Relaxed point defects in BaAlBO4 (P21/c)

Each is one defect in a periodic cell, named by the atoms that it adds and removes. Nearby atoms may have rearranged, and its site needn't be the most stable one. Unless it was free, the lattice is the bulk crystal's, which may come from another functional.

O in place of one B atom (Al16B15Ba16O65, charge -2, atomic moments summing to 0.9 μB), loosely relaxed in r2SCAN:
112
Lattice="8.9096 -5.5057 -0.2702 8.9096 5.5057 -0.2702 -0.672 0 16.7534" pbc="T T T"
O 10.556 4.137 -0.265
O 10.847 -1.099 -0.08
O 9.348 -4.666 0.015
O 9.331 0.873 0.045
O 12.362 0.738 0.18
B 9.479 -0.601 0.345
O 3.951 1.503 0.343
B 9.419 4.774 0.269
B 11.944 -0.463 0.577
O 3.755 0.438 1.155
Ba 15.272 -0.536 1.41
Ba 10.913 2.405 1.602
Ba 10.812 -3.338 1.745
O 12.463 -1.122 1.682
O 9.23 -0.999 1.696
Ba 6.289 -0.742 1.713
O 9.142 4.474 1.671
O 4.201 -2.03 2.792
Al 9.396 -0.59 3.402
Al 12.447 -0.5 3.367
O 13.648 0.76 3.437
Al 9.417 4.869 3.353
O 8.185 -4.935 3.699
O 4.818 0.662 3.687
Al 3.673 -0.667 3.84
O 10.908 0.212 3.788
O 8.096 0.524 3.754
O 2.082 0.079 3.886
O 6.539 2.96 4.037
O 6.589 -2.516 4.101
O 9.403 -2.216 4.105
O 12.682 -2.058 4.149
O 9.357 3.285 4.121
Al 4.897 -3.035 4.289
Al 8.087 -3.331 4.428
Al 8.059 2.148 4.424
Al 5.008 2.214 4.44
O 3.945 -1.725 5.21
Ba 15.507 -0.422 5.667
O 13.933 1.649 5.867
O 8.292 -3.763 6.129
Ba 11.082 -3.319 6.101
Ba 6.501 -0.508 6.057
O 8.163 1.809 6.149
Ba 11.136 2.161 6.115
O 4.944 1.679 6.159
B 5.467 2.381 7.239
B 5.525 -3.228 7.251
O 13.987 -1.896 7.301
B 7.997 -3.36 7.475
B 7.922 2.215 7.492
O 5.142 -2.048 7.748
O 8.135 -1.859 7.727
O 8.087 3.705 7.778
O 6.657 -3.876 7.894
O 6.543 1.74 7.923
O 10.562 -1.705 8.292
O 10.534 3.781 8.289
O 9.073 -3.707 8.431
O 8.976 1.823 8.45
B 9.19 -2.223 8.678
O 11.97 1.899 8.691
B 9.163 3.303 8.699
O 3.136 1.947 8.932
B 11.676 -2.314 8.951
B 11.629 3.155 8.963
O 8.907 -1.814 10.038
O 12.247 -1.556 9.971
Ba 6.113 3.414 10.04
Ba 6.122 -2.198 10.086
O 8.934 3.71 10.073
Ba 10.423 0.451 10.164
O 3.289 -1.606 10.262
Ba 1.579 0.466 10.447
Al 9.109 -2.227 11.743
Al 12.184 -2.092 11.682
O 13.479 2.243 11.824
Al 9.109 3.285 11.773
O 10.686 -2.908 12.017
Al 3.264 -2.115 11.97
O 7.865 2.099 12.05
O 7.88 -3.418 12.061
O 15.051 -0.166 12.143
O 4.569 2.251 12.075
O 10.678 2.579 12.127
O 12.255 -0.502 12.42
O 6.125 -0.172 12.394
O 8.94 -0.654 12.49
O 8.958 4.84 12.55
Al 13.555 0.654 12.56
O 3.347 -0.52 12.687
Al 7.712 -4.985 12.826
Al 7.685 0.522 12.786
Al 4.632 0.658 12.812
O 13.477 1.213 14.257
Ba 6.344 -2.281 14.39
Ba 6.323 3.212 14.413
O 7.78 -4.619 14.526
Ba 10.691 0.531 14.513
O 7.839 0.876 14.498
O 4.617 1.171 14.512
Ba 1.896 0.152 15.03
B 14.011 0.485 15.325
O 13.639 -0.763 15.585
B 5.115 0.429 15.585
O 4.673 -0.805 15.842
B 7.533 -4.976 15.905
B 7.585 0.49 15.876
O 15.081 1.138 16.025
O 7.738 -0.997 16.153
O 7.488 4.582 16.22
O 6.228 0.989 16.271

Ba in place of one O atom (Al16B16Ba17O63, charge +2), loosely relaxed in r2SCAN:
112
Lattice="8.9096 -5.5057 -0.2702 8.9096 5.5057 -0.2702 -0.672 0 16.7534" pbc="T T T"
O 10.854 -0.926 -0.128
O 9.255 1.004 0.018
O 9.414 -4.602 0.091
O 12.284 0.962 0.229
O 2.08 -1.043 0.405
B 9.505 -0.466 0.352
B 9.578 4.938 0.408
B 11.948 -0.317 0.53
O 3.588 0.791 0.685
Ba 5.257 -2.943 0.942
B 3.143 -0.375 1.145
Ba 15.437 -0.983 1.407
O 12.534 -1.034 1.545
Ba 10.805 -3.13 1.778
O 9.383 -0.747 1.755
O 9.229 4.545 1.755
Ba 6.673 0.147 1.916
Ba 10.528 2.254 1.911
O 13.912 0.585 3.242
Al 12.59 -0.57 3.277
Al 3.538 -0.591 3.38
Al 9.439 5.04 3.445
Al 9.585 -0.518 3.487
O 8.154 -4.831 3.665
O 6.495 -2.494 3.791
O 11.133 0.22 3.829
O 4.859 0.507 3.755
O 8.389 0.708 3.821
O 3.704 -2.286 3.892
O 12.673 -2.183 3.946
O 6.517 2.78 3.909
O 2.103 0.218 4.024
Al 13.941 2.158 4.038
O 9.373 -2.128 4.091
O 9.282 3.481 4.233
Al 8.024 -3.218 4.324
Al 4.977 2.111 4.454
Al 8.075 2.272 4.531
O 13.878 1.699 5.744
Ba 15.64 -0.41 5.817
O 8.088 -3.521 6.043
Ba 11.048 -3.332 6.136
Ba 6.661 -0.415 6.107
Ba 11.097 2.203 6.145
O 4.938 1.673 6.166
O 8.137 1.909 6.214
B 5.449 -3.122 7.14
B 5.447 2.397 7.246
O 13.987 -1.865 7.264
B 7.904 -3.227 7.437
O 5.006 -1.915 7.478
B 7.884 2.256 7.586
O 6.528 -3.745 7.833
O 8.078 -1.775 7.816
O 8.05 3.73 7.892
O 6.512 1.751 7.951
O 8.994 -3.702 8.302
O 10.537 -1.729 8.306
O 10.514 3.77 8.317
O 8.95 1.828 8.493
O 12.01 1.914 8.627
B 9.174 -2.243 8.693
B 9.154 3.305 8.775
O 3.13 1.931 8.914
B 11.639 -2.351 8.984
B 11.618 3.14 8.976
Ba 6.036 -2.186 10.045
O 8.942 -1.944 10.076
O 12.16 -1.643 10.065
Ba 10.423 0.431 10.141
Ba 6.05 3.373 10.097
O 8.952 3.696 10.141
O 3.252 -1.662 10.311
Ba 1.526 0.468 10.419
Al 9.093 -2.269 11.786
Al 12.134 -2.108 11.794
Al 9.093 3.27 11.833
Al 3.214 -2.135 12.031
O 13.464 2.264 11.958
O 7.829 -3.424 12.122
O 7.817 2.112 12.117
O 10.65 -2.94 12.212
O 15.028 -0.193 12.242
O 4.542 2.261 12.237
O 10.645 2.529 12.197
O 6.064 -0.199 12.371
O 8.891 -0.669 12.478
O 12.23 -0.49 12.486
Al 13.546 0.65 12.64
O 8.94 4.827 12.616
O 3.249 -0.511 12.69
Al 7.626 0.5 12.742
Al 4.574 0.61 12.831
Al 7.688 -5.005 12.861
Ba 6.47 -2.263 14.294
Ba 10.611 0.605 14.367
O 13.558 1.134 14.391
Ba 6.318 3.153 14.37
O 7.754 0.774 14.483
O 7.833 -4.583 14.577
O 4.53 0.954 14.589
Ba 1.776 0.493 14.828
B 14.1 0.327 15.378
O 13.709 -0.898 15.693
B 5.103 0.31 15.656
B 7.669 -5.014 15.927
B 7.539 0.502 15.868
O 4.826 -0.943 16.068
O 15.176 0.948 16.134
O 7.871 4.518 16.182
O 7.719 -0.947 16.281
O 6.176 1.038 16.255

Ba in place of one O atom (Al16B16Ba17O63, charge +4), loosely relaxed in r2SCAN:
112
Lattice="8.9096 -5.5057 -0.2702 8.9096 5.5057 -0.2702 -0.672 0 16.7534" pbc="T T T"
O 10.875 -0.934 -0.109
O 10.856 4.162 -0.104
O 9.262 0.975 0.135
O 2.916 0.841 0.23
O 12.411 0.862 0.324
B 9.585 4.556 0.311
B 9.47 -0.506 0.384
B 11.968 -0.35 0.639
B 2.927 -0.386 0.773
Ba 15.252 -0.608 1.633
O 9.315 4.863 1.584
O 12.455 -1.128 1.671
O 9.318 -0.949 1.724
Ba 6.437 -0.652 1.776
O 3.542 -0.889 1.86
Ba 10.775 -3.237 2.034
Ba 10.893 2.226 2.005
Al 12.441 -0.666 3.433
Al 9.397 -0.547 3.448
Al 9.422 4.995 3.41
O 13.741 0.493 3.524
Al 3.57 -0.61 3.643
O 8.155 -4.869 3.687
O 4.89 0.507 3.733
O 8.12 0.605 3.695
O 10.955 0.161 3.832
O 6.389 2.964 3.932
O 9.213 3.346 3.875
O 6.456 -2.581 4.005
O 12.5 -2.31 4.023
O 9.29 -2.154 4.117
O 2.063 0.166 4.081
O 3.655 -2.264 4.213
Al 13.883 2.119 4.204
Al 7.942 2.234 4.324
Al 8.003 -3.282 4.444
Al 4.95 2.1 4.451
Ba 15.591 -0.434 5.836
O 13.855 1.661 5.918
O 8.074 2.013 6.044
Ba 6.696 -0.453 6.112
Ba 10.999 2.019 6.114
O 8.153 -3.601 6.154
Ba 11.049 -3.359 6.221
O 4.924 1.599 6.157
O 13.967 -1.934 7.237
B 5.455 2.337 7.203
B 5.472 -3.151 7.273
B 7.903 2.263 7.443
B 7.929 -3.277 7.538
O 5.102 -1.919 7.615
O 6.574 -3.793 7.944
O 8.091 -1.805 7.909
O 6.563 1.736 7.887
O 8.085 3.718 7.866
O 10.568 3.743 8.217
O 10.548 -1.699 8.347
O 9.03 1.778 8.253
O 9.041 -3.705 8.416
O 11.984 1.821 8.554
B 9.225 3.231 8.653
B 9.201 -2.24 8.769
B 11.652 3.066 8.876
B 11.657 -2.265 9.038
O 3.183 2.013 9.041
Ba 6.069 3.403 9.95
Ba 6.139 -2.119 10.064
O 12.173 -1.496 10.094
Ba 10.33 0.481 10.087
O 9.079 3.475 10.067
O 9.014 -1.911 10.166
O 3.275 -1.763 10.236
Ba 1.596 0.392 10.316
Al 12.18 -2.117 11.74
Al 9.102 3.289 11.774
Al 3.279 -2.151 11.945
Al 9.167 -2.218 11.877
O 13.395 2.153 11.971
O 7.818 -3.271 12.224
O 7.919 2.091 12.169
O 4.638 2.303 12.154
O 10.726 -2.97 12.303
O 10.678 2.818 12.423
O 8.841 4.899 12.435
O 3.477 -0.507 12.524
O 6.205 -0.173 12.545
O 15.046 -0.091 12.539
O 9.085 -0.629 12.628
Al 7.708 -4.87 12.847
O 12.275 -0.679 12.754
Al 13.464 0.603 12.759
Al 4.703 0.676 12.785
Al 7.781 0.493 12.869
Ba 6.383 3.129 14.249
Ba 6.247 -2.265 14.414
Ba 1.883 -0.328 14.486
O 13.346 1.139 14.49
O 4.468 1.156 14.549
O 8.051 -4.504 14.624
O 7.856 0.939 14.581
Ba 10.557 1.148 14.684
Ba 11.551 -2.442 14.972
B 13.933 0.307 15.398
B 16.345 0.391 15.378
B 5.031 0.404 15.609
O 13.623 -0.957 15.696
O 4.564 -0.804 15.922
B 7.543 0.538 15.926
O 15.181 0.861 15.959
O 7.938 4.65 16.078
O 7.729 -0.936 16.218
O 6.142 1.001 16.256

Ba in place of one O atom (Al16B16Ba17O63, charge -2, atomic moments summing to 0.7 μB), relaxed in r2SCAN:
112
Lattice="8.9096 -5.5057 -0.2702 8.9096 5.5057 -0.2702 -0.672 0 16.7534" pbc="T T T"
O 9.406 -4.57 0.067
O 9.38 0.897 0.14
O 10.863 -1.12 0.204
O 12.396 0.703 0.355
O 1.963 -1.06 0.537
B 9.478 -0.585 0.472
B 9.515 4.959 0.499
O 3.763 0.537 0.718
B 11.981 -0.493 0.77
B 3.082 -0.478 1.418
Ba 15.236 -0.288 1.459
Ba 6.229 -0.35 1.724
O 12.599 -1.201 1.793
O 9.102 -0.984 1.784
O 9.087 4.677 1.84
Ba 10.882 -3.348 1.862
Ba 10.674 2.321 1.968
Al 12.422 -0.658 3.49
Al 9.325 -0.6 3.469
Al 3.325 -0.585 3.568
O 13.691 0.525 3.642
Al 9.302 4.978 3.554
O 7.991 -4.908 3.823
O 10.892 0.142 3.786
O 4.679 0.539 3.846
O 8.077 0.587 3.782
O 6.406 -2.524 4.228
O 9.24 -2.171 4.228
O 12.486 -2.23 4.248
Al 13.775 2.196 4.205
O 6.371 2.898 4.19
O 9.186 3.343 4.186
O 3.516 -2.204 4.331
O 1.899 0.162 4.4
Al 7.944 -3.297 4.508
Al 7.934 2.18 4.492
Al 4.866 2.106 4.59
Ba 15.427 -0.413 5.801
Ba 6.588 -0.451 6.046
O 13.743 1.715 5.966
Ba 10.962 2.197 6.129
O 8.137 -3.74 6.203
Ba 10.938 -3.507 6.166
O 8.161 1.757 6.184
O 4.886 1.603 6.307
B 5.407 -3.1 7.293
B 5.459 2.342 7.332
O 14.013 -1.917 7.366
B 7.893 -3.294 7.538
B 7.939 2.214 7.523
O 5.077 -1.852 7.621
O 8.123 3.709 7.72
O 8.092 -1.805 7.76
O 6.508 -3.746 7.955
O 6.582 1.737 7.984
O 10.541 -1.722 8.271
O 10.562 3.839 8.296
O 9.031 1.857 8.446
O 8.968 -3.676 8.477
O 12.037 1.976 8.6
B 9.172 -2.189 8.693
B 9.185 3.348 8.688
B 11.681 -2.323 8.9
O 3.103 1.925 8.895
B 11.707 3.227 8.918
O 12.312 -1.552 9.873
O 8.919 -1.743 10.033
O 8.886 3.776 10.02
Ba 6.166 -1.985 10.06
Ba 10.535 0.477 10.114
Ba 6.19 3.503 10.078
O 3.433 -1.522 10.165
Ba 1.602 0.463 10.448
Al 12.286 -2.065 11.589
Al 9.189 -2.208 11.709
O 10.772 2.606 11.744
Al 9.197 3.313 11.717
O 10.781 -2.875 11.884
Al 3.354 -2.035 11.899
O 4.683 2.308 12.042
O 7.961 -3.392 12.053
O 4.677 -3.17 12.079
O 15.121 -0.119 12.126
O 7.932 2.162 12.063
O 12.353 -0.456 12.292
O 9.008 -0.628 12.438
O 6.23 -0.113 12.404
O 9.063 4.906 12.411
Al 13.623 0.726 12.504
O 3.417 -0.422 12.593
Al 7.803 -4.986 12.76
Al 7.8 0.58 12.782
Al 4.724 0.713 12.78
O 13.597 1.198 14.232
Ba 6.746 -2.299 14.324
Ba 6.594 3.23 14.42
O 7.949 -4.741 14.495
Ba 10.745 -0.239 14.493
O 7.973 0.829 14.512
O 4.701 1.249 14.492
Ba 1.868 0.632 14.943
B 14.156 0.405 15.238
O 13.73 -0.816 15.528
B 5.299 0.461 15.458
O 5.007 -0.835 15.606
B 7.695 -5.029 15.888
B 7.707 0.503 15.891
O 15.227 1.028 15.937
Ba 12.14 2.945 15.863
O 7.849 -0.968 16.185
O 6.33 1.051 16.223
O 7.816 4.539 16.27

Ba in place of one O atom (Al16B16Ba17O63, charge -4), loosely relaxed in r2SCAN:
112
Lattice="8.9096 -5.5057 -0.2702 8.9096 5.5057 -0.2702 -0.672 0 16.7534" pbc="T T T"
O 10.903 -0.875 -0.003
O 9.336 1.037 0.055
O 1.832 -1.013 0.26
B 9.353 5.021 0.311
B 9.525 -0.39 0.414
O 12.462 0.891 0.392
O 3.017 1.034 0.441
B 12.005 -0.312 0.706
B 2.827 -0.21 0.884
Ba 15.247 -0.383 1.515
Ba 10.774 2.44 1.73
O 12.443 -1.066 1.787
O 9.318 -0.747 1.777
Ba 6.423 -0.57 1.779
O 9.234 4.978 1.761
O 3.462 -0.8 1.963
Ba 10.714 -3.2 2.176
Al 12.43 -0.598 3.51
Al 9.382 -0.456 3.503
Al 9.354 5.012 3.5
Al 3.501 -0.578 3.729
O 13.763 0.511 3.67
O 8.049 0.625 3.767
O 8.086 -4.9 3.94
O 10.941 0.255 3.878
O 4.845 0.509 3.918
O 9.234 3.342 4.006
O 3.569 -2.253 4.243
O 12.474 -2.231 4.171
O 9.238 -2.063 4.203
O 2.005 0.188 4.241
Al 13.823 2.17 4.248
O 6.388 3.002 4.217
O 6.392 -2.455 4.261
Al 7.947 2.244 4.417
Al 7.948 -3.227 4.466
Al 4.904 2.145 4.557
Ba 15.517 -0.338 5.835
O 13.751 1.74 5.987
Ba 6.666 -0.415 6.132
O 8.181 1.84 6.114
Ba 10.97 2.104 6.09
O 8.141 -3.585 6.197
Ba 10.928 -3.422 6.204
O 4.865 1.644 6.275
B 5.411 -3.078 7.327
O 14.041 -1.872 7.317
B 5.461 2.385 7.282
B 7.951 2.237 7.474
B 7.898 -3.245 7.571
O 5.088 -1.835 7.666
O 8.164 3.71 7.721
O 8.09 -1.791 7.892
O 6.589 1.764 7.912
O 6.514 -3.74 7.959
O 10.599 3.711 8.273
O 10.533 -1.808 8.397
O 9.015 1.8 8.39
O 8.942 -3.72 8.494
O 12.035 1.809 8.494
B 9.228 3.276 8.664
O 3.171 1.883 8.84
B 11.726 -2.385 8.932
B 9.142 -2.245 8.857
B 11.711 3.029 8.925
O 12.439 -1.6 9.824
O 8.929 3.684 10.001
Ba 10.509 0.325 10.114
Ba 6.214 3.482 10.053
Ba 6.198 -2.092 10.195
O 8.864 -1.831 10.173
O 3.351 -1.827 10.263
Ba 1.673 0.353 10.384
O 10.806 -2.979 11.541
Al 12.292 -2.146 11.542
Al 9.159 3.227 11.681
O 13.617 2.132 11.758
O 10.679 2.422 11.856
Al 9.251 -2.277 12.018
O 15.229 -0.287 11.988
O 4.746 2.289 12.049
O 7.853 -3.422 12.087
Al 3.332 -2.239 12.094
O 7.839 2.163 12.075
O 12.373 -0.549 12.243
O 9.148 -0.48 12.343
O 3.478 -0.437 12.336
O 6.269 -0.205 12.38
Al 13.73 0.519 12.391
O 9.117 4.816 12.405
Al 4.771 0.658 12.672
Al 7.852 -5.028 12.763
Al 7.818 0.536 12.756
O 13.712 0.812 14.144
Ba 6.356 3.185 14.333
Ba 10.91 0.591 14.357
O 4.71 1.009 14.423
O 7.862 -5.029 14.522
Ba 5.907 -2.35 14.484
O 7.941 0.918 14.479
Ba 2.149 -0.317 14.61
B 14.105 0.2 15.319
Ba 9.371 -3.035 15.572
B 16.515 0.199 15.648
B 5.159 0.459 15.612
O 13.596 -0.946 15.753
B 7.649 0.589 15.837
O 15.184 0.85 15.988
O 4.612 -0.645 16.127
O 7.809 -0.891 16.209
O 6.281 1.062 16.216
O 7.646 4.255 16.346

Ba in place of one O atom (Al16B16Ba17O63, charge +3, atomic moments summing to 0.4 μB), loosely relaxed in r2SCAN:
112
Lattice="8.9096 -5.5057 -0.2702 8.9096 5.5057 -0.2702 -0.672 0 16.7534" pbc="T T T"
O 10.874 -1.023 -0.092
O 10.801 4.318 0.041
O 9.294 0.916 0.078
O 12.386 0.816 0.294
O 3.004 0.908 0.3
B 9.478 -0.553 0.375
B 9.524 4.643 0.428
B 11.957 -0.394 0.625
B 2.935 -0.309 0.854
Ba 15.227 -0.578 1.625
O 12.46 -1.138 1.685
O 9.32 -0.951 1.737
O 9.22 4.862 1.708
Ba 6.431 -0.651 1.775
O 3.576 -0.863 1.908
Ba 10.893 2.23 1.937
Ba 10.774 -3.21 2.048
Al 12.434 -0.661 3.435
Al 9.39 -0.538 3.451
O 13.726 0.505 3.538
Al 9.408 4.986 3.498
Al 3.567 -0.604 3.685
O 8.114 0.619 3.679
O 8.134 -4.882 3.769
O 10.949 0.169 3.831
O 4.887 0.512 3.807
O 6.44 -2.582 4.024
O 6.404 2.974 3.996
O 9.248 3.331 3.969
O 12.501 -2.296 4.057
O 9.264 -2.14 4.139
O 2.057 0.172 4.126
O 3.634 -2.264 4.235
Al 13.864 2.125 4.223
Al 7.954 2.226 4.365
Al 7.985 -3.276 4.474
Al 4.953 2.119 4.499
Ba 15.551 -0.429 5.855
O 13.827 1.663 5.935
Ba 6.675 -0.448 6.109
O 8.102 1.915 6.073
Ba 10.983 2.034 6.143
O 8.141 -3.614 6.173
Ba 11.023 -3.42 6.237
O 4.92 1.628 6.206
B 5.456 -3.137 7.28
O 13.977 -1.919 7.303
B 5.459 2.353 7.258
B 7.917 -3.271 7.55
B 7.919 2.247 7.459
O 5.095 -1.898 7.598
O 8.103 3.717 7.793
O 8.091 -1.798 7.887
O 6.574 1.743 7.918
O 6.555 -3.776 7.953
O 10.564 3.785 8.239
O 10.552 -1.704 8.313
O 9.038 1.804 8.304
O 9.024 -3.698 8.43
O 11.998 1.879 8.571
B 9.212 3.275 8.652
B 9.204 -2.226 8.751
B 11.675 3.133 8.874
B 11.667 -2.286 8.989
O 3.148 1.975 8.998
O 12.218 -1.518 10.021
Ba 6.118 3.434 10.001
O 8.986 3.589 10.039
Ba 6.164 -2.059 10.051
O 9.013 -1.879 10.136
Ba 10.398 0.494 10.112
O 3.354 -1.66 10.182
Ba 1.586 0.422 10.368
Al 12.204 -2.101 11.683
Al 9.111 3.267 11.739
Al 9.175 -2.217 11.841
Al 3.322 -2.153 11.873
O 13.481 2.185 11.902
O 7.908 2.073 12.125
O 4.632 2.295 12.148
O 10.712 2.675 12.129
O 7.856 -3.3 12.2
O 10.744 -2.936 12.215
O 6.17 -0.193 12.417
O 15.061 -0.138 12.392
O 8.882 4.878 12.425
O 9.052 -0.632 12.576
O 12.272 -0.619 12.621
O 3.458 -0.545 12.567
Al 13.505 0.611 12.665
Al 7.719 -4.906 12.808
Al 7.734 0.47 12.802
Al 4.684 0.663 12.776
Ba 6.541 3.14 14.288
Ba 6.249 -2.246 14.374
O 13.387 1.13 14.399
O 7.763 0.796 14.536
O 4.579 1.145 14.538
O 7.938 -4.559 14.603
Ba 1.842 -0.535 14.589
Ba 10.527 1.029 14.553
Ba 11.597 -2.524 14.952
B 13.922 0.332 15.362
B 16.275 0.429 15.425
B 5.077 0.4 15.622
O 13.65 -0.943 15.651
O 4.602 -0.804 15.939
B 7.539 0.474 15.916
O 15.118 0.932 16.002
O 7.716 -1 16.247
O 7.866 4.728 16.213
O 6.174 0.988 16.308

Ba in place of one O atom (Al16B16Ba17O63, charge +1, atomic moments summing to 0.4 μB), loosely relaxed in r2SCAN:
112
Lattice="8.9096 -5.5057 -0.2702 8.9096 5.5057 -0.2702 -0.672 0 16.7534" pbc="T T T"
O 10.961 -0.943 -0.069
O 9.368 0.981 -0.095
O 9.444 -4.548 0.058
B 9.562 -0.484 0.27
O 2.1 -0.999 0.426
O 12.381 0.95 0.354
B 9.602 4.995 0.423
B 12.026 -0.327 0.628
O 3.668 0.769 0.732
Ba 5.36 -2.845 1.067
B 3.145 -0.361 1.215
Ba 15.439 -0.931 1.5
O 12.57 -1.077 1.65
O 9.27 -0.766 1.647
Ba 10.805 -3.141 1.818
Ba 6.453 0.515 1.825
O 9.259 4.665 1.775
Ba 10.442 2.277 1.872
Al 12.489 -0.617 3.382
Al 9.42 -0.541 3.392
Al 3.485 -0.602 3.451
O 13.814 0.507 3.492
Al 9.401 5.02 3.494
O 8.089 -4.89 3.751
O 10.979 0.179 3.771
O 4.777 0.528 3.847
O 8.228 0.669 3.795
O 6.398 -2.575 3.876
O 3.611 -2.299 3.98
O 9.261 -2.162 4.005
O 12.512 -2.224 4.079
O 2.049 0.194 4.141
Al 13.836 2.135 4.139
O 6.394 2.87 4.172
O 9.22 3.427 4.203
Al 7.947 -3.256 4.346
Al 7.989 2.245 4.531
Al 4.867 2.115 4.589
Ba 15.53 -0.39 5.819
O 13.79 1.758 5.87
O 8.048 -3.519 6.074
Ba 10.943 -3.436 6.136
Ba 6.611 -0.428 6.063
Ba 10.988 2.135 6.117
O 8.159 1.825 6.213
O 4.84 1.626 6.29
B 5.413 -3.079 7.241
O 13.992 -1.881 7.331
B 5.42 2.37 7.312
B 7.874 -3.219 7.467
O 5.035 -1.854 7.596
B 7.894 2.234 7.568
O 8.071 -1.762 7.826
O 8.072 3.72 7.824
O 6.51 -3.726 7.896
O 6.529 1.741 7.965
O 8.987 -3.693 8.316
O 10.541 -1.721 8.276
O 10.53 3.782 8.272
O 8.966 1.841 8.497
O 11.996 1.904 8.577
B 9.182 -2.229 8.683
B 9.166 3.324 8.731
B 11.643 -2.352 8.947
O 3.101 1.918 8.89
B 11.632 3.14 8.923
O 12.181 -1.647 10.024
Ba 6.094 -2.095 10.062
O 8.972 -1.922 10.069
Ba 10.456 0.427 10.124
Ba 6.103 3.429 10.094
O 8.962 3.755 10.09
O 3.273 -1.672 10.264
Ba 1.56 0.468 10.413
Al 9.14 -2.271 11.771
Al 12.174 -2.116 11.751
Al 9.12 3.271 11.772
O 13.489 2.253 11.918
Al 3.241 -2.145 11.983
O 7.837 2.106 11.964
O 7.884 -3.437 12.097
O 10.668 2.524 12.147
O 10.697 -2.949 12.187
O 15.07 -0.193 12.213
O 4.587 2.26 12.19
O 8.944 -0.67 12.448
O 6.122 -0.192 12.372
O 12.273 -0.504 12.452
O 3.3 -0.521 12.643
Al 13.582 0.642 12.607
O 8.979 4.806 12.6
Al 7.695 0.526 12.676
Al 7.735 -5.017 12.835
Al 4.616 0.614 12.794
Ba 6.494 -2.292 14.254
Ba 10.681 0.528 14.416
O 7.923 0.913 14.371
O 13.584 1.127 14.353
Ba 6.367 3.15 14.396
O 7.874 -4.595 14.546
O 4.532 0.954 14.546
Ba 1.833 0.433 14.852
B 14.125 0.347 15.369
B 5.171 0.261 15.552
O 13.732 -0.877 15.69
B 7.681 0.496 15.717
B 7.7 -4.994 15.908
O 4.849 -0.969 15.991
O 7.915 -0.962 16.028
O 6.294 0.942 16.073
O 15.206 0.982 16.095
O 7.912 4.551 16.19

Ba in place of one O atom (Al16B16Ba17O63, charge -1, atomic moments summing to 0.3 μB), loosely relaxed in r2SCAN:
112
Lattice="8.9096 -5.5057 -0.2702 8.9096 5.5057 -0.2702 -0.672 0 16.7534" pbc="T T T"
O 9.383 -4.572 0.091
O 9.413 0.938 0.129
O 10.908 -1.073 0.203
O 12.433 0.771 0.312
B 9.514 -0.551 0.436
O 1.953 -1.062 0.472
B 9.508 4.952 0.483
B 12.029 -0.428 0.745
O 3.739 0.555 0.662
B 3.124 -0.516 1.348
Ba 15.287 -0.417 1.475
O 9.096 -0.972 1.729
Ba 6.237 -0.346 1.718
Ba 10.916 -3.326 1.847
O 12.645 -1.144 1.761
O 9.106 4.642 1.824
Ba 10.718 2.333 1.98
Al 9.334 -0.594 3.423
Al 3.333 -0.562 3.533
Al 12.442 -0.634 3.464
Al 9.328 4.98 3.539
O 13.708 0.554 3.605
O 10.902 0.147 3.747
O 8.011 -4.909 3.802
O 4.689 0.562 3.795
O 8.091 0.589 3.771
O 6.419 -2.524 4.15
O 6.4 2.91 4.144
O 9.253 -2.172 4.177
O 12.515 -2.215 4.205
Al 13.797 2.207 4.202
O 9.214 3.352 4.194
O 3.551 -2.187 4.284
O 1.918 0.189 4.374
Al 7.956 -3.293 4.476
Al 7.958 2.185 4.478
Al 4.894 2.119 4.556
Ba 15.452 -0.409 5.799
Ba 6.608 -0.453 6.039
O 13.759 1.731 5.95
Ba 10.979 2.224 6.13
O 8.131 -3.703 6.181
Ba 10.958 -3.474 6.152
O 8.168 1.777 6.177
O 4.907 1.609 6.27
B 5.413 -3.09 7.288
B 5.465 2.34 7.309
O 14.007 -1.925 7.353
B 7.896 -3.28 7.526
B 7.94 2.214 7.523
O 5.07 -1.849 7.627
O 8.117 3.709 7.747
O 8.093 -1.794 7.77
O 6.513 -3.738 7.946
O 6.581 1.731 7.97
O 10.543 -1.722 8.282
O 10.558 3.84 8.3
O 8.97 -3.675 8.461
O 9.03 1.852 8.45
O 12.03 1.975 8.626
B 9.173 -2.191 8.694
B 9.188 3.34 8.696
B 11.673 -2.337 8.91
O 3.095 1.911 8.903
B 11.684 3.221 8.94
O 12.296 -1.578 9.9
O 8.922 -1.76 10.043
O 8.92 3.758 10.045
Ba 6.143 -2.011 10.052
Ba 10.527 0.465 10.128
Ba 6.174 3.453 10.065
O 3.369 -1.545 10.229
Ba 1.577 0.475 10.462
Al 12.27 -2.093 11.609
Al 9.167 -2.224 11.716
Al 9.176 3.292 11.733
O 13.563 2.307 11.822
Al 3.324 -2.07 11.947
O 10.76 -2.878 11.958
O 7.907 2.137 12.03
O 10.744 2.578 11.951
O 7.965 -3.432 12.055
O 4.649 2.262 12.083
O 15.113 -0.143 12.171
O 12.358 -0.49 12.321
O 8.969 -0.665 12.484
O 6.217 -0.132 12.488
Al 13.615 0.705 12.532
O 9.04 4.842 12.511
O 3.396 -0.484 12.696
Al 7.795 -5.009 12.799
Al 7.791 0.582 12.805
Al 4.694 0.671 12.835
Ba 6.703 -2.31 14.324
O 13.56 1.194 14.262
Ba 6.47 3.221 14.411
O 7.935 -4.691 14.524
Ba 10.758 -0.318 14.484
O 8.05 0.964 14.507
O 4.66 1.19 14.55
Ba 1.855 0.842 14.981
B 14.116 0.409 15.279
B 5.294 0.408 15.503
O 13.697 -0.821 15.556
O 5.006 -0.889 15.692
Ba 11.951 2.997 15.668
B 7.671 -5.018 15.905
B 7.76 0.551 15.86
O 15.195 1.023 15.973
O 7.943 -0.928 16.087
O 6.357 1.021 16.203
O 7.804 4.54 16.245
